Relaxed structures: amorphous SiO2/HfO2 with an oxide layer of 75% Ra and 25% Ce

Each slab has the added oxide between SiO2 below and HfO2 above. Learned potentials melted, quenched and relaxed it. DFT then relaxed only its middle, for up to 12 steps.

A slab (Ce2Hf24O106Ra6Si24), relaxed in r2SCAN:
162
Lattice="10.5 0 0 0 10.5 0 0 0 30" pbc="T T F"
O 4.413 2.258 5.265
O 3.94 5.146 5.315
O 2.058 3.404 5.454
O 4.41 7.723 5.569
O 2.868 0.084 5.726
O 1.858 6.798 5.724
O 5.436 10.142 5.656
Si 3.628 3.621 5.799
O 9.622 7.086 5.773
O 7.02 7.79 5.931
Si 4.308 0.776 6.013
O 0.536 1.276 5.962
Si 3.434 6.524 6.051
O 0.703 9.109 6.143
Si 5.616 8.594 6.22
O 10.113 3.799 6.294
Si 0.883 2.815 6.383
O 7.891 5.193 6.404
Si 0.564 7.515 6.401
Si 8.194 6.815 6.524
Si 1.424 10.497 6.462
O 8.135 2.381 7.115
Si 8.693 3.921 7.068
O 3.928 3.719 7.388
O 4.317 1.161 7.605
O 3.536 6.479 7.661
O 5.439 8.671 7.837
O 1.507 2.741 7.899
O 0.491 7.145 7.997
O 1.609 0.13 8.084
O 6.822 0.281 8.133
O 8.406 7.182 8.105
Si 4.563 2.6 8.342
Si 7.302 1.797 8.399
O 6.127 2.892 8.44
O 8.848 4.271 8.628
Si 1.221 1.483 8.886
Si 9.74 7.282 9.043
Si 6.03 9.64 8.987
O 10.128 1.436 9.063
Si 3.823 6.434 9.257
O 5.186 5.577 9.589
O 7.824 1.755 9.936
O 3.998 2.673 9.868
O 7.136 8.858 9.852
O 2.476 5.851 9.951
O 9.933 8.633 9.966
O 4.844 10.191 9.982
O 9.571 6.063 10.115
O 4.079 7.815 10.084
Si 8.959 4.564 10.175
O 1.829 1.503 10.378
Si 9.35 1.738 10.437
O 7.458 4.475 10.737
O 9.707 3.282 10.924
Si 6.129 5.374 10.902
Si 2.949 2.441 11.101
Si 4.415 9.045 11.077
O 9.626 0.478 11.421
O 6.86 6.745 11.41
Si 7.081 8.322 11.368
O 2.236 3.861 11.523
Si 1.998 5.467 11.452
Si 9.793 9.335 11.456
O 0.574 5.946 11.998
O 5.768 8.972 12.008
O 5.36 4.765 12.145
O 8.421 8.731 12.138
O 3.385 9.094 12.305
O 0.46 8.963 12.478
O 3.431 1.954 12.559
O 2.871 6.125 12.677
Hf 1.108 7.299 13.414
Ce 3.902 4.247 13.649
Si 4.068 8.518 13.815
O 4.972 7.206 14.132
Ra 7.361 5.588 14.181
O 2.544 8.333 14.477
O 4.604 9.95 14.5
Ce 2.699 0.538 14.652
O 5.448 3.625 14.751
O 10.457 6.791 14.814
O 3.201 4.916 15.585
O 1.182 1.178 15.847
O 8.708 4.373 16.153
O 3.555 2.122 16.265
Ra 0.723 4.041 16.448
O 5.975 5.496 16.604
O 2.9 9.89 16.646
Hf 4.647 3.825 16.734
Ra 6.161 0.533 16.913
Ra 4.051 7.28 16.982
Ra 9.937 8.031 17.234
O 6.288 2.988 17.491
Hf 7.487 4.642 17.588
Hf 2.317 0.948 17.698
O 8.043 9.593 18.019
O 8.093 6.474 18.242
O 4.11 4.686 18.522
O 4.087 0.921 18.692
O 0.793 5.577 18.689
O 1.221 2.641 18.878
O 1.045 10.484 18.916
O 7.738 1.254 19.567
O 7.878 4.343 19.622
O 4.014 7.971 19.706
Hf 8.12 9.739 19.928
O 9.385 8.088 19.968
Hf 0.918 4.411 20.197
Hf 8.181 6.427 20.214
O 6.925 8.094 20.245
Hf 4.361 4.465 20.436
Hf 0.821 1.271 20.479
Ra 1.398 8.074 20.467
Hf 4.391 1.325 20.581
Hf 7.932 2.706 20.737
O 3.066 2.903 20.664
O 5.745 2.912 20.737
O 9.999 2.875 20.775
O 9.747 0.12 21.08
O 2.63 0.269 21.141
O 2.596 5.413 21.071
O 9.835 5.52 21.1
O 5.938 5.837 21.06
Hf 5.2 8.084 21.101
O 5.861 10.28 21.083
O 0.904 1.564 22.732
O 4.406 1.562 22.73
O 7.906 1.561 22.73
O 0.904 6.814 22.739
O 4.404 6.812 22.734
O 7.91 6.811 22.737
O 0.907 4.288 22.932
O 4.406 4.288 22.93
O 7.909 4.286 22.93
O 0.907 9.537 22.929
O 4.407 9.536 22.927
O 7.911 9.535 22.929
Hf 6.16 0.149 23.214
Hf 2.657 0.151 23.215
Hf 9.658 0.151 23.216
Hf 2.656 5.402 23.222
Hf 6.158 5.4 23.221
Hf 9.657 5.402 23.224
Hf 0.906 2.814 24.318
Hf 4.406 2.812 24.316
Hf 7.907 2.812 24.316
Hf 0.907 8.067 24.322
Hf 4.408 8.065 24.318
Hf 7.909 8.064 24.32
O 2.659 1.52 24.685
O 6.157 1.52 24.683
O 9.654 1.519 24.689
O 2.656 3.961 24.745
O 6.157 3.961 24.743
O 9.657 3.96 24.746
O 2.662 6.771 24.694
O 6.155 6.772 24.689
O 9.655 6.769 24.698
O 2.656 9.213 24.742
O 6.159 9.213 24.741
O 9.659 9.211 24.745

A slab (Ce2Hf24O106Ra6Si24), relaxed in r2SCAN:
162
Lattice="10.5 0 0 0 10.5 0 0 0 30" pbc="T T F"
O 0.461 9.756 5.104
O 0.655 1.933 5.21
O 9.621 7.134 5.299
O 3.019 0.403 5.537
O 9.746 4.379 5.603
Si 1.363 0.512 5.713
Si 9.87 8.713 5.798
O 8.379 9.39 5.788
Si 10.28 2.947 6.194
Si 9.252 5.818 6.247
O 5.738 10.232 6.217
Si 4.124 10.233 6.594
O 8.962 2.128 6.732
O 7.651 5.815 6.653
O 4.944 6.432 6.731
O 3.642 8.702 6.655
Si 7.14 9.61 6.845
O 2.16 6.698 7.194
O 1.25 0.537 7.33
O 0.056 8.493 7.251
Si 6.43 6.566 7.445
Si 3.674 7.267 7.366
O 0.745 3.134 7.51
O 6.796 8.162 7.508
O 10.139 5.967 7.603
Si 0.728 7.141 7.846
O 7.773 0.113 7.958
O 4.055 0.388 8.088
Si 8.644 1.46 8.184
Si 0.999 1.764 8.367
O 10.063 1.372 9.013
O 6.143 5.999 8.967
O 3.961 7.389 8.961
O 2.332 2.126 9.141
O 7.709 2.413 9.093
O 5.054 2.556 9.067
Si 3.846 1.509 9.288
O 1.031 7.203 9.431
Si 5.222 6.968 9.931
Si 6.388 2.283 10.008
O 5.842 8.423 10.265
O 6.19 0.699 10.473
O 3.723 1.353 10.915
Ra 1.306 4.367 10.867
Si 1.194 7.738 10.981
O 6.413 3.491 11.086
O 0.278 9.074 11.06
O 5.048 5.978 11.198
Si 5.934 9.735 11.22
O 2.753 8.114 11.346
O 0.16 1.083 11.69
O 9.727 3.608 11.922
O 4.018 3.812 11.976
Si 5.525 4.568 11.959
O 0.75 6.589 11.979
O 7.338 9.465 11.982
O 4.591 9.753 12.128
Si 3.8 2.207 12.311
Si 0.366 10.106 12.312
Si 9.721 2.171 12.532
O 8.25 1.453 12.6
Si 3.237 8.967 12.687
O 2.373 2.149 13.011
O 1.844 9.869 12.984
Si 8.024 10.424 13.085
O 5.075 1.823 13.208
O 9.547 9.806 13.315
O 6.063 4.91 13.413
O 10.419 2.039 14.018
O 3.658 8.208 14.008
O 6.791 0.057 14.168
Si 1.425 2.604 14.322
O 1.409 4.19 14.289
Si 5.896 1.404 14.54
Ra 10.376 6.467 14.51
Ra 3.562 5.609 14.586
O 6.918 2.475 15.157
O 2.065 1.813 15.582
O 4.828 1.024 15.696
Ce 6.954 5.034 15.854
O 8.124 6.948 16.05
O 0.087 8.659 16.201
Ra 5.146 8.895 16.27
O 1.863 6.356 16.435
O 8.004 10.152 16.449
Hf 8.143 1.628 16.676
O 4.365 3.837 16.677
O 5.396 6.229 16.692
O 10.049 1.722 16.783
O 8.284 3.949 16.813
Hf 0.848 0.179 16.989
Hf 3.621 2.096 16.971
O 2.478 9.409 17.107
Hf 8.772 8.496 17.297
Hf 1.432 7.748 17.617
O 1.938 1.488 18.166
O 10.268 9.847 18.388
O 4.555 1.386 18.631
O 7.724 1.67 18.556
Ce 4.497 5.363 18.589
O 10.07 7.185 18.628
O 7.208 8.499 18.552
Ra 9.903 3.485 19.081
O 2.84 7.28 19.102
O 2.92 3.727 19.16
O 5.99 3.824 19.249
O 6.076 6.389 19.75
Hf 6.216 1.742 19.95
Hf 2.919 1.599 19.989
O 2.439 10.237 20.244
Hf 6.473 8.354 20.407
O 6.54 10.364 20.417
O 8.438 5.301 20.567
O 0.815 5.361 20.581
Hf 9.834 6.702 20.565
Ra 9.373 0.058 20.699
Hf 2.743 8.447 20.764
Hf 6.556 4.696 20.927
Hf 2.484 4.43 20.98
O 4.343 5.141 20.976
O 1.452 2.561 21.119
O 4.493 2.232 21.193
O 7.585 2.729 21.182
O 0.887 7.924 21.31
O 8.227 7.947 21.254
O 4.603 8.074 21.29
O 2.778 3.915 22.935
O 6.28 3.916 22.936
O 9.781 3.913 22.938
O 2.781 9.165 22.933
O 6.284 9.166 22.932
O 9.784 9.166 22.931
O 2.78 1.388 23.128
O 6.283 1.39 23.13
O 9.78 1.387 23.132
O 2.781 6.638 23.131
O 6.279 6.638 23.13
O 9.778 6.638 23.132
Hf 1.03 2.502 23.419
Hf 4.531 2.502 23.417
Hf 8.032 2.503 23.421
Hf 1.03 7.752 23.416
Hf 4.53 7.753 23.417
Hf 8.028 7.752 23.418
Hf 2.78 5.165 24.52
Hf 6.278 5.166 24.52
Hf 9.779 5.166 24.522
Hf 2.78 10.416 24.518
Hf 6.281 10.416 24.518
Hf 9.78 10.413 24.519
O 1.031 1.061 24.945
O 4.53 1.062 24.942
O 8.03 1.062 24.947
O 1.03 3.87 24.892
O 4.53 3.869 24.89
O 8.031 3.871 24.893
O 1.03 6.311 24.943
O 4.53 6.312 24.945
O 8.027 6.311 24.946
O 1.03 9.12 24.887
O 4.533 9.122 24.888
O 8.031 9.121 24.889

A slab (Ce2Hf24O106Ra6Si24), relaxed in r2SCAN:
162
Lattice="10.5 0 0 0 10.5 0 0 0 30" pbc="T T F"
O 3.448 8.718 5.215
O 6.03 9.548 5.345
O 0.634 7.739 5.37
O 8.596 8.468 5.703
O 4.009 0.845 5.811
Si 2.166 7.961 5.941
Si 4.506 9.771 5.926
O 7.993 0.663 5.976
O 9.42 3.087 6.095
Si 7.485 9.611 6.117
O 9.349 5.873 6.186
O 2.666 6.396 6.167
O 3.148 3.468 6.278
Si 9.773 7.464 6.259
O 10.472 0.589 6.361
Si 9.185 1.55 6.654
Si 3.411 1.947 6.874
Si 9.834 4.478 6.9
Si 2.521 4.906 6.875
O 0.948 4.583 7.049
O 1.863 9.152 7.055
Si 1.078 0.036 7.416
O 2.069 1.305 7.532
O 4.611 9.432 7.524
O 7.209 9.273 7.68
O 10.144 7.732 7.836
O 4.399 2.02 8.171
O 3.348 5.159 8.232
O 8.902 1.745 8.254
O 9.188 4.302 8.388
Si 5.838 8.989 8.478
O 0.243 10.16 8.756
O 5.655 7.423 8.867
Si 0.54 7.261 9.176
Si 8.965 2.991 9.318
O 0.86 5.672 9.373
O 2.076 7.808 9.368
Si 4.033 2.713 9.585
O 2.524 3.334 9.63
Si 2.405 5.001 9.636
O 5.834 9.927 9.801
O 5.15 3.81 9.889
O 8.363 9.865 10
Si 9.948 9.684 10.089
O 7.671 3.388 10.2
O 10.236 8.09 10.333
O 2.933 9.959 10.325
O 10.088 2.593 10.429
Si 5.741 7.172 10.493
Si 2.837 8.355 10.676
O 4.238 1.675 10.839
Si 6.376 4.089 10.869
Si 7.033 9.69 10.878
O 2.905 5.538 11.015
O 6.308 5.728 10.954
O 4.295 7.719 10.957
Si 3.078 0.687 11.346
O 6.813 8.121 11.311
O 10.321 0.09 11.383
O 1.802 1.626 11.567
Si 0.197 1.651 11.603
O 2.08 8.398 12.145
O 6.974 0.126 12.162
O 6.268 3.582 12.402
O 3.497 0.068 12.808
O 10.251 2.211 13.07
Ra 3.788 5.036 13.348
Si 2.923 9.068 13.379
Ce 6.285 1.556 13.622
O 4.13 8.068 13.653
O 2.14 2.992 14.109
Ra 8.143 5.137 14.283
Si 0.572 2.709 14.448
O 7.905 8.142 14.408
Hf 5.92 8.399 14.523
O 4.678 2.53 14.685
O 2.197 9.534 14.724
O 5.477 10.38 14.739
O 5.694 6.373 14.794
O 10.311 3.919 15.14
Ce 3.035 1.17 15.19
O 7.165 2.505 15.348
O 0.802 1.457 15.512
Si 8.112 8.16 16.065
O 4.294 4.553 16.465
O 8.822 6.749 16.474
O 6.485 8.139 16.501
Hf 5.645 3.094 16.619
O 8.869 9.431 16.589
Hf 5.295 6.249 16.831
O 6.874 4.785 17.044
Ra 0.873 8.577 17.039
Ra 9.069 1.493 17.099
O 3.868 1.67 17.105
O 3.606 7.273 17.271
Ra 1.821 4.572 17.459
O 9.525 3.854 18.281
Hf 8.652 5.675 18.278
O 6.129 2.209 18.381
O 0.078 6.391 18.624
O 5.473 6.394 18.845
O 4.692 9.637 18.762
O 10.459 10.367 18.8
Hf 4.424 1.032 19.058
Hf 3.942 7.77 19.277
O 1.169 3.158 19.446
O 8.015 7.178 19.454
O 2.066 8.559 19.592
O 3.987 3.058 19.73
O 2.738 6.114 19.875
O 7.794 4.644 20.024
O 2.699 0.79 20.164
O 8.118 2.039 20.221
Hf 9.702 3.254 20.199
Ra 7.666 9.848 20.195
Hf 6.345 3.052 20.382
Hf 0.971 6.69 20.408
Hf 0.977 10.105 20.39
Hf 6.543 6.367 20.552
Hf 2.402 2.663 20.784
O 5.464 1.267 20.9
O 5.308 7.999 20.923
O 0.196 1.473 21.083
O 5.443 4.759 21.106
O 10.486 4.941 21.06
O 10.457 8.409 21.057
O 1.364 3.08 22.661
O 6.613 3.07 22.662
O 1.366 6.569 22.656
O 6.615 6.572 22.659
O 1.366 10.072 22.66
O 6.616 10.066 22.661
O 9.339 6.572 22.849
O 4.088 3.07 22.855
O 9.336 3.075 22.852
O 4.09 6.569 22.852
O 4.09 10.069 22.852
O 9.341 10.075 22.855
Hf 5.205 1.319 23.146
Hf 10.454 1.325 23.145
Hf 5.205 4.821 23.145
Hf 10.457 4.824 23.142
Hf 5.208 8.319 23.145
Hf 10.457 8.321 23.14
Hf 2.62 3.071 24.243
Hf 7.87 3.072 24.245
Hf 2.621 6.569 24.241
Hf 7.873 6.57 24.242
Hf 2.621 10.068 24.243
Hf 7.871 10.07 24.244
O 1.327 1.327 24.614
O 6.577 1.32 24.615
O 1.328 4.827 24.618
O 6.58 4.824 24.615
O 1.329 8.32 24.612
O 6.58 8.321 24.619
O 3.767 1.318 24.668
O 9.018 1.323 24.67
O 3.77 4.82 24.669
O 9.021 4.822 24.668
O 3.77 8.319 24.669
O 9.021 8.32 24.665

A slab (Ce2Hf24O106Ra6Si24), relaxed in r2SCAN:
162
Lattice="10.5 0 0 0 10.5 0 0 0 30" pbc="T T F"
O 6.463 9.793 5.403
O 0.962 0.732 5.457
O 8.982 10.395 5.464
O 8.366 7.775 5.641
O 3.79 0.089 5.685
O 9.45 2.54 5.705
O 7.145 3.904 5.784
O 9.337 5.275 6.014
Si 7.912 9.303 5.982
Si 9.97 1.032 6.064
O 4.889 5.607 6.087
O 4.597 8.189 6.131
Si 5.062 9.721 6.241
Si 2.286 0.317 6.321
O 4.737 3.018 6.327
Si 8.681 3.822 6.352
Si 5.747 4.28 6.519
Si 9.066 6.73 6.696
Si 4.341 6.861 6.992
O 0.046 7.358 7.026
O 1.889 9.407 7.032
O 2.49 1.681 7.194
O 2.732 6.909 7.337
Si 3.699 2.698 7.517
Si 1.471 7.931 7.59
O 7.829 9.237 7.616
O 9.979 0.842 7.68
O 5.452 10.163 7.78
O 8.748 3.639 7.972
O 8.011 6.479 7.955
O 3.157 4.156 8.057
O 6.177 4.528 8.07
O 5.326 6.929 8.302
O 7.507 0.996 8.591
O 4.516 2.015 8.736
O 0.675 4.201 8.696
Si 6.609 5.971 8.676
Si 6.807 9.943 8.67
Si 9.065 0.851 9.022
Si 9.738 3.647 9.247
O 1.29 8.062 9.171
Si 2.173 4.369 9.334
Si 4.677 0.902 9.928
O 9.698 2.127 9.864
O 8.989 9.981 9.866
O 2.394 5.803 10.026
O 5.936 10.279 10.096
O 3.347 0.023 10.213
O 6.747 5.93 10.256
O 2.559 3.278 10.527
O 9.332 4.611 10.469
Si 1.74 7.215 10.478
O 2.891 8.115 11.23
O 4.782 1.885 11.268
O 4.718 4.564 11.283
O 0.987 10.044 11.258
O 0.461 7.062 11.4
Si 2.56 9.727 11.414
Si 6.185 5.137 11.538
Si 3.849 3.208 11.588
Ce 9.674 8.867 11.655
O 7.426 8.278 11.787
O 7.261 4.01 11.947
Si 8.825 4.566 12.018
O 8.668 6.093 12.591
Ra 0.834 1.856 12.798
O 6.071 6.244 12.763
Si 7.472 7.15 12.922
O 2.948 10.226 12.907
O 9.729 3.785 13.033
O 8.854 10.334 13.04
O 3.375 3.284 13.099
Ra 5.931 10.222 13.165
Ce 3.677 5.905 13.952
O 0.233 8.516 13.97
O 7.824 7.845 14.311
O 3.41 7.908 14.36
Hf 2.032 9.279 14.747
Hf 9.111 9.44 14.841
O 2.244 5.295 15.018
O 0.302 0.309 15.117
Ra 10.112 4.943 15.404
O 5.219 5.378 15.444
O 7.213 10.217 15.533
O 1.315 2.676 15.668
O 3.345 0.041 15.76
O 7.205 3.655 15.856
Ra 3.842 2.776 16.075
Si 0.379 1.518 16.241
O 9.405 2.209 16.299
Si 6.421 4.976 16.43
O 1.611 8.823 16.666
O 7.515 6.113 16.817
O 9.099 9.079 16.85
Hf 7.83 2.579 17.45
Hf 7.228 9.838 17.45
O 0.889 0.825 17.642
Hf 3.239 9.828 17.648
O 6.222 1.192 17.676
O 5.745 4.261 17.781
O 5.09 9.001 18.104
O 8.683 0.679 18.173
O 8.885 4.239 18.229
Hf 0.184 9.357 18.246
O 10.309 7.355 18.331
O 3.715 1.075 18.52
Hf 8.525 6.525 18.547
O 7.402 8.124 18.811
O 3.174 4.564 18.962
O 1.999 9.21 19.117
Hf 5.401 1.11 19.619
Hf 4.966 4.645 19.609
O 7.234 2.494 19.661
O 6.986 5.531 19.757
Ra 1.881 2.276 19.954
Ra 1.805 6.67 20.019
Hf 5.724 8.307 19.961
O 6.926 10.246 19.975
Hf 8.624 0.832 20.155
Hf 8.42 4.195 20.208
O 9.957 9.891 20.286
O 9.576 5.867 20.415
O 4.668 6.552 20.428
O 4.7 2.797 20.548
O 9.716 2.599 20.619
O 4.609 9.825 20.608
O 8.38 0.992 22.237
O 8.38 4.487 22.237
O 8.382 7.985 22.234
O 3.126 0.986 22.251
O 3.127 4.475 22.258
O 3.13 7.973 22.25
O 0.404 0.988 22.446
O 5.65 0.988 22.434
O 0.405 4.486 22.449
O 5.652 4.486 22.44
O 0.408 7.988 22.441
O 5.653 7.984 22.431
Hf 4.532 2.735 22.736
Hf 9.789 2.738 22.729
Hf 4.535 6.234 22.735
Hf 9.79 6.238 22.725
Hf 4.537 9.734 22.728
Hf 9.792 9.737 22.726
Hf 1.872 0.983 23.837
Hf 7.12 0.988 23.819
Hf 1.87 4.482 23.842
Hf 7.124 4.488 23.822
Hf 1.872 7.983 23.835
Hf 7.123 7.987 23.817
O 3.163 2.728 24.215
O 8.411 2.741 24.194
O 3.162 6.232 24.21
O 8.412 6.241 24.189
O 3.164 9.729 24.198
O 5.972 9.737 24.249
O 8.411 9.738 24.187
O 0.72 2.735 24.266
O 5.972 2.737 24.256
O 0.72 6.238 24.262
O 5.972 6.241 24.256
O 0.721 9.735 24.263

A slab (Ce2Hf24O106Ra6Si24), relaxed in r2SCAN:
162
Lattice="10.5 0 0 0 10.5 0 0 0 30" pbc="T T F"
O 3.967 4.629 5.128
O 3.258 1.998 5.363
O 1.226 3.705 5.419
O 4.621 7.228 5.461
Si 2.859 3.557 5.723
O 6.643 5.344 5.791
Si 5.016 5.669 5.875
O 6.356 9.007 6.125
O 9.648 1.973 6.191
O 9.304 4.615 6.171
O 8.404 7.239 6.229
O 3.869 9.921 6.179
Si 10.417 3.417 6.401
Si 4.815 8.59 6.395
O 8.76 9.915 6.352
Si 3.644 0.997 6.61
Si 8.084 5.656 6.556
Si 7.81 8.662 6.757
Si 8.967 0.831 7.14
O 5.014 1.647 7.198
O 2.965 3.715 7.334
O 4.716 5.544 7.452
O 7.546 1.38 7.698
O 2.458 1.23 7.752
O 0.539 3.223 7.92
O 4.599 8.04 7.924
O 2.336 6.853 8.108
O 8.011 5.58 8.184
Si 6.07 1.26 8.345
Si 2.073 2.758 8.286
O 9.85 0.458 8.434
Si 3.93 6.607 8.35
O 7.625 8.585 8.39
O 5.637 10.237 8.714
O 10.43 6.488 8.908
O 0.984 8.976 9
Si 1.205 7.38 9.108
Si 9.013 5.855 9.413
Si 6.728 9.327 9.475
O 6.093 2.27 9.61
O 2.067 2.799 9.913
O 9.372 4.394 9.916
O 4.287 6.191 9.855
Si 9.336 0.319 9.968
O 7.833 10.232 10.272
O 9.151 1.793 10.483
O 6.111 8.305 10.515
O 8.348 6.768 10.567
Si 1.308 9.393 10.566
O 1.582 7.579 10.785
O 1.637 5.102 10.902
Si 9.16 3.283 11.034
O 10.325 9.981 10.956
Si 6.164 2.823 11.158
O 5.04 4.011 11.225
O 2.513 10.089 11.201
Si 4.756 5.602 11.297
Si 1.604 3.517 11.362
Si 7.108 7.393 11.45
O 7.64 3.481 11.596
O 0.025 3.316 11.896
O 6.142 6.186 11.892
Si 1.973 6.295 11.945
O 5.918 1.613 12.169
O 3.572 6.147 12.273
O 2.505 3.176 12.606
O 7.684 8.297 12.608
Ce 7.419 0.083 13.157
O 1.137 6.456 13.242
Ra 3.494 0.809 13.308
O 5.868 10.166 14.206
Ra 9.38 7.111 14.385
O 8.38 1.565 14.647
O 8.775 9.644 14.759
Ra 2.379 4.406 15.376
Si 9.181 0.485 15.599
O 0.256 0.787 15.71
O 3.02 1.727 15.694
O 6.604 6.278 15.965
Ra 7.514 3.648 16.073
O 0.928 7.465 16.237
O 9.528 5.218 16.38
O 4.134 6.981 16.533
Ra 6.43 8.972 16.607
Hf 1.712 1.222 17.001
Si 5.43 6.063 17.029
O 8.545 0.393 17.115
O 4.967 4.503 17.157
O 8.957 8.118 17.266
Hf 2.495 7.689 17.376
O 1.456 3.141 17.498
Hf 10.134 6.551 17.594
O 2.447 9.736 17.558
O 1.618 5.856 18.089
O 5.873 6.537 18.552
Hf 9.228 9.668 18.646
O 0.582 0.536 18.836
O 7.249 3.208 18.766
O 3.311 2.794 19.232
O 0.244 8.347 19.238
O 7.347 8.918 19.232
Hf 1.727 4.149 19.303
O 3.055 7.929 19.313
Ce 5.266 4.059 19.427
O 10.337 3.278 19.519
O 9.398 5.965 19.504
Hf 2.006 9.713 19.711
Hf 8.532 4.118 19.939
O 3.782 0.124 20.028
O 3.623 5.211 20.005
O 9.044 0.252 20.368
Hf 6.811 7.277 20.395
O 6.936 5.241 20.563
Ra 6.526 0.492 20.779
Hf 10.393 1.633 20.82
O 1.334 5.755 20.811
Hf 10.412 7.147 20.918
Hf 3.222 1.771 20.99
Hf 3.172 6.857 20.97
O 1.525 0.48 21.227
O 4.996 2.787 21.339
O 1.626 3.027 21.325
O 5.101 7.839 21.282
O 8.678 2.864 21.438
O 8.543 7.871 21.391
O 1.636 8.27 21.426
O 3.335 1.663 23.072
O 6.832 1.665 23.07
O 10.331 1.663 23.067
O 3.335 6.913 23.07
O 6.828 6.914 23.072
O 10.333 6.912 23.068
O 3.336 4.19 23.263
O 6.83 4.191 23.265
O 10.335 4.188 23.263
O 3.336 9.44 23.264
O 6.831 9.442 23.262
O 10.333 9.44 23.263
Hf 1.583 8.325 23.549
Hf 1.585 3.074 23.551
Hf 5.083 3.073 23.555
Hf 8.582 3.074 23.552
Hf 5.083 8.323 23.553
Hf 8.582 8.325 23.552
Hf 3.336 0.409 24.655
Hf 6.834 0.41 24.654
Hf 10.334 0.412 24.652
Hf 3.335 5.66 24.654
Hf 6.832 5.659 24.656
Hf 10.335 5.66 24.651
O 1.579 1.706 25.024
O 5.087 1.704 25.03
O 8.585 1.704 25.027
O 1.58 6.954 25.021
O 5.083 6.953 25.028
O 8.585 6.951 25.022
O 1.586 4.512 25.078
O 5.081 4.51 25.085
O 8.583 4.51 25.078
O 1.586 9.764 25.076
O 5.084 9.761 25.081
O 8.582 9.762 25.078

A slab (Ce2Hf24O106Ra6Si24), relaxed in r2SCAN:
162
Lattice="10.5 0 0 0 10.5 0 0 0 30" pbc="T T F"
O 2.502 4.258 5.054
O 5.231 5.897 5.276
O 10.445 3.09 5.472
Si 3.899 4.96 5.703
O 7.493 2.953 5.897
O 7.966 6.501 5.932
O 4.702 3.563 6.031
Si 1.437 3.488 6.067
Si 9.06 3.06 6.412
Si 6.396 6.218 6.42
O 0.376 6.528 6.445
O 2.119 2.193 6.731
O 3.147 6.063 6.676
Si 6.14 3.351 6.78
Si 9.309 6.097 6.815
O 9.16 4.525 7.057
O 5.918 7.503 7.275
O 9.197 1.808 7.446
O 1.319 4.409 7.427
O 6.425 4.864 7.357
Si 1.668 5.991 7.366
O 5.834 2.175 7.85
O 5.696 10.062 8.014
O 3.481 0.656 8.096
Si 2.323 1.757 8.283
O 9.209 6.753 8.264
Si 6.169 8.598 8.435
Si 5.029 0.92 8.514
O 7.749 8.847 8.626
O 0.892 1.212 8.805
O 1.892 6.64 8.846
Si 9.854 1.72 8.928
O 3.011 2.846 9.3
Si 8.759 7.832 9.314
O 9.645 3.178 9.631
O 5.348 8.223 9.807
O 9.32 0.605 10.012
O 10.002 8.576 9.991
O 5.029 1.28 10.094
O 7.779 7.018 10.285
Si 1.975 6.052 10.38
O 3.548 5.559 10.535
Si 3.845 2.278 10.592
O 0.931 4.784 10.658
Si 9.966 9.911 10.939
Si 10.056 3.971 10.988
O 3.646 9.66 11.195
Si 4.959 8.721 11.318
O 2.758 1.568 11.528
O 4.582 3.393 11.482
O 8.927 5.075 11.547
O 1.579 7.107 11.504
O 0.955 10.164 11.533
Si 4.616 5.008 11.612
O 6.214 5.375 11.569
Si 7.659 6.113 11.567
Si 2.505 0.008 12.011
O 6.337 9.274 11.995
O 10.163 2.891 12.178
O 8.987 9.491 12.176
O 4.488 7.515 12.303
O 7.825 7.15 12.832
Si 7.637 8.879 12.943
O 4.087 5.22 13.145
Ce 0.379 6.677 13.344
O 2.725 0.011 13.566
Si 3.955 6.816 13.671
Si 10.113 3.114 13.832
O 0.315 4.619 14.005
O 2.461 7.052 14.23
Ra 3.197 2.733 14.391
O 7.564 9.387 14.422
O 8.648 3.123 14.499
O 0.625 2.112 14.58
O 10.018 7.523 14.82
O 4.924 6.941 14.931
Ra 6.882 5.097 15.067
Ra 0.776 9.987 15.186
Ra 7.187 1.01 16.07
O 5.314 2.996 16.27
O 3.223 8.964 16.414
O 3.159 4.649 16.457
Ce 3.372 6.86 16.68
Ra 0.071 4.099 16.889
O 9.527 0.305 17.086
O 1.249 6.707 17.254
O 8.21 5.302 17.406
O 1.854 0.795 17.569
O 5.659 5.692 17.556
Ra 8.846 8.12 17.698
Hf 4.52 3.923 17.819
O 5.178 0.261 17.98
Hf 3.323 10.072 18.06
Si 7.004 5.317 18.486
Hf 0.122 0.854 18.623
O 9.784 2.574 19.05
O 3.393 5.493 18.964
O 2.983 8.223 18.981
O 6.452 3.887 19.086
Hf 1.45 6.403 19.217
O 3.74 2.93 19.432
O 0.738 4.625 19.412
O 6.838 8.925 19.424
O 10.3 9.68 19.509
O 7.365 6.299 19.713
Hf 5.863 0.133 19.898
O 7.4 1.345 19.884
O 10.201 7.089 19.854
O 3.607 10.494 20.112
O 1.267 1.587 20.486
Hf 0.128 3.269 20.727
Hf 3.697 5.213 20.915
Hf 3.249 1.943 21.043
Hf 6.878 2.911 20.957
O 4.908 6.851 20.987
Hf 6.811 7.748 21
Hf 3.477 8.448 20.988
O 2.265 6.702 21.086
Hf 10.424 8.538 21.091
O 5.281 1.566 21.283
O 8.725 3.716 21.478
O 2.092 3.866 21.54
O 5.373 9.253 21.526
O 5.256 4.135 21.584
O 8.561 8.89 21.585
O 1.746 9.283 21.614
O 0.005 2.674 23.185
O 3.503 2.674 23.185
O 7.005 2.676 23.184
O 0.006 7.924 23.187
O 3.504 7.924 23.188
O 7.008 7.925 23.187
O 0.011 5.201 23.382
O 3.51 5.2 23.381
O 7.01 5.202 23.379
O 0.009 10.45 23.381
O 3.509 10.45 23.381
O 7.009 10.451 23.378
Hf 1.759 4.085 23.671
Hf 5.26 4.087 23.669
Hf 8.76 4.088 23.669
Hf 1.758 9.336 23.673
Hf 5.259 9.338 23.67
Hf 8.759 9.337 23.671
Hf 0.009 1.423 24.769
Hf 3.51 1.423 24.77
Hf 7.01 1.423 24.768
Hf 0.011 6.672 24.771
Hf 3.511 6.67 24.771
Hf 7.011 6.672 24.771
O 1.756 2.715 25.144
O 5.257 2.717 25.14
O 8.757 2.717 25.14
O 1.756 7.965 25.146
O 5.257 7.966 25.143
O 8.759 7.967 25.145
O 1.76 0.274 25.195
O 5.261 0.275 25.194
O 8.759 0.275 25.195
O 1.762 5.524 25.196
O 5.262 5.525 25.195
O 8.761 5.525 25.195
